Relaxed crystal structures

La2ScMoO6 (P21/c), relaxed in r2SCAN:
{"group": "P2_1/c", "cell": {"a": 5.668, "b": 5.812, "c": 9.874, "beta": 125.11}, "sites": [["Sc", "2a", 0, 0, 0], ["La", "4e", 0.2393, 0.0479, 0.7504], ["Mo", "2d", 0.5, 0, 0.5], ["O", "4e", 0.1493, 0.2053, 0.4478], ["O", "4e", 0.2473, 0.7023, 0.4503], ["O", "4e", 0.3458, 0.033, 0.249]]}

LaScIrO6 (C2/m), relaxed in r2SCAN:
{"group": "C2/m", "cell": {"a": 7.818, "b": 7.898, "c": 7.993, "beta": 89.74}, "sites": [["La", "4g", 0, 0.2545, 0], ["Sc", "4i", 0.2452, 0, 0.28], ["Ir", "4i", 0.7474, 0, 0.2458], ["O", "4i", 0.2887, 0, 0.0002], ["O", "4i", 0.2149, 0, 0.5288], ["O", "4i", -0.0077, 0, 0.1932], ["O", "4i", 0.5072, 0, 0.2612], ["O", "8j", 0.2496, 0.257, 0.2184]]}

LaNbReO6 (C2/m), relaxed in r2SCAN:
{"group": "C2/m", "cell": {"a": 7.798, "b": 7.871, "c": 7.975, "beta": 90.03}, "sites": [["La", "4g", 0, 0.2529, 0], ["Nb", "4i", 0.2513, 0, 0.2797], ["Re", "4i", 0.7486, 0, 0.2509], ["O", "4i", 0.2905, 0, -0.0016], ["O", "4i", 0.2204, 0, 0.5058], ["O", "4i", 0.0015, 0, 0.1984], ["O", "4i", 0.4984, 0, 0.2698], ["O", "8j", 0.2492, 0.2477, 0.2228]]}
